Relaxed structures: monolayer Sb2Te3 on Ta2Se

The learned potential PET-MAD placed the sheet on the contact. DFT then relaxed the sheet and the contact's outer planes.

The sheet on a slab of the contact (Sb24Se34Ta68Te36), relaxed in r2SCAN+rVV10:
162
Lattice="0 7.3843 0 -25.5799 0 0 0 0 32.1657" pbc="T T F"
Se -12.79 0 7.038
Se -20.313 0.434 7.038
Se -2.257 0.869 7.038
Se -9.78 1.303 7.038
Se -17.304 1.738 7.038
Se -24.828 2.172 7.038
Se -6.771 2.606 7.038
Se -14.295 3.041 7.038
Se -21.818 3.475 7.038
Se -3.762 3.909 7.038
Se -11.285 4.344 7.038
Se -18.809 4.778 7.038
Se -0.752 5.212 7.038
Se -8.276 5.647 7.038
Se -15.799 6.081 7.038
Se -23.323 6.516 7.038
Se -5.266 6.95 7.038
Ta 0 0 8.289
Ta -7.524 0.434 8.289
Ta -15.047 0.869 8.289
Ta -22.57 1.303 8.289
Ta -4.514 1.738 8.289
Ta -12.038 2.172 8.289
Ta -19.561 2.606 8.289
Ta -1.505 3.041 8.289
Ta -9.028 3.475 8.289
Ta -16.552 3.909 8.289
Ta -24.075 4.344 8.289
Ta -6.019 4.778 8.289
Ta -13.542 5.212 8.289
Ta -21.066 5.647 8.289
Ta -3.009 6.081 8.289
Ta -10.533 6.516 8.289
Ta -18.056 6.95 8.289
Ta -12.79 0 9.916
Ta -20.313 0.434 9.916
Ta -2.257 0.869 9.916
Ta -9.78 1.303 9.916
Ta -17.304 1.738 9.916
Ta -24.828 2.172 9.916
Ta -6.771 2.606 9.916
Ta -14.295 3.041 9.916
Ta -21.818 3.475 9.916
Ta -3.762 3.909 9.916
Ta -11.285 4.344 9.916
Ta -18.809 4.778 9.916
Ta -0.752 5.212 9.916
Ta -8.276 5.647 9.916
Ta -15.799 6.081 9.916
Ta -23.323 6.516 9.916
Ta -5.266 6.95 9.916
Ta 0 0 11.47
Ta -7.524 0.432 11.464
Ta -15.047 0.87 11.464
Ta -22.57 1.303 11.47
Ta -4.515 1.734 11.462
Ta -12.039 2.171 11.455
Ta -19.562 2.608 11.465
Ta -1.504 3.039 11.469
Ta -9.027 3.475 11.461
Ta -16.549 3.912 11.464
Ta -24.075 4.343 11.47
Ta -6.021 4.775 11.463
Ta -13.544 5.212 11.461
Ta -21.066 5.648 11.469
Ta -3.009 6.079 11.465
Ta -10.532 6.516 11.456
Ta -18.055 6.953 11.463
Ta -20.312 0.436 13.099
Ta -2.26 0.866 13.099
Ta -9.777 1.306 13.085
Ta -17.295 1.747 13.092
Ta -24.827 2.171 13.102
Ta -6.778 2.598 13.094
Ta -14.296 3.041 13.095
Ta -21.817 3.476 13.104
Ta -3.766 3.904 13.093
Ta -11.284 4.344 13.081
Ta -18.803 4.783 13.093
Ta -0.754 5.21 13.102
Ta -8.277 5.646 13.093
Ta -15.793 6.088 13.096
Ta -23.322 6.516 13.103
Ta -5.274 6.94 13.091
Ta -12.793 7.38 13.085
Se -4.522 1.728 14.33
Se -12.034 2.168 14.309
Se -19.552 2.609 14.34
Se -9.037 3.48 14.346
Se -16.547 3.922 14.349
Se -6.023 4.765 14.343
Se -13.533 5.206 14.342
Se -3.019 6.078 14.344
Se -10.538 6.52 14.313
Se -18.05 6.961 14.331
Se -7.529 0.429 14.359
Se -15.04 0.872 14.361
Se -22.567 1.304 14.363
Se -1.512 3.039 14.361
Se -24.075 4.344 14.358
Se -21.058 5.646 14.36
Se -0.003 7.383 14.36
Te -25.085 2.444 17.651
Te -20.847 2.445 17.693
Te -16.587 2.406 17.694
Te -8.028 2.445 17.702
Te -3.746 2.495 17.695
Te -18.717 6.096 17.706
Te -14.459 6.139 17.712
Te -10.157 6.127 17.744
Te -1.618 6.148 17.68
Te -22.965 6.151 17.656
Te -5.894 6.183 17.688
Te -12.313 2.458 17.75
Sb -8.017 0.003 19.409
Sb -3.759 0.008 19.394
Sb -22.971 3.673 19.373
Sb -18.719 3.653 19.403
Sb -14.456 3.667 19.419
Sb -10.16 3.681 19.433
Sb -5.889 3.701 19.39
Sb -1.626 3.695 19.39
Sb -25.081 7.38 19.361
Sb -20.853 7.351 19.4
Sb -16.583 7.352 19.398
Sb -12.316 7.364 19.438
Te -22.959 1.233 21.37
Te -18.717 1.197 21.402
Te -14.451 1.202 21.389
Te -10.171 1.2 21.401
Te -5.885 1.238 21.369
Te -1.626 1.234 21.372
Te -25.08 4.931 21.383
Te -20.84 4.904 21.374
Te -16.588 4.891 21.408
Te -12.314 4.892 21.388
Te -8.024 4.911 21.394
Te -3.756 4.931 21.357
Sb -20.831 2.441 23.379
Sb -16.588 2.438 23.388
Sb -12.309 2.425 23.389
Sb -25.083 2.474 23.366
Sb -8.033 2.454 23.377
Sb -3.754 2.463 23.366
Sb -18.708 6.132 23.382
Sb -14.454 6.119 23.392
Sb -10.168 6.131 23.381
Sb -22.961 6.15 23.378
Sb -5.895 6.153 23.376
Sb -1.623 6.163 23.362
Te -25.087 0.007 25.064
Te -3.762 0.009 25.059
Te -22.962 3.698 25.071
Te -18.708 3.665 25.083
Te -14.442 3.66 25.079
Te -10.167 3.658 25.071
Te -5.892 3.691 25.059
Te -1.633 3.699 25.061
Te -16.577 7.35 25.082
Te -20.836 7.377 25.08
Te -12.305 7.351 25.076
Te -8.028 7.363 25.065
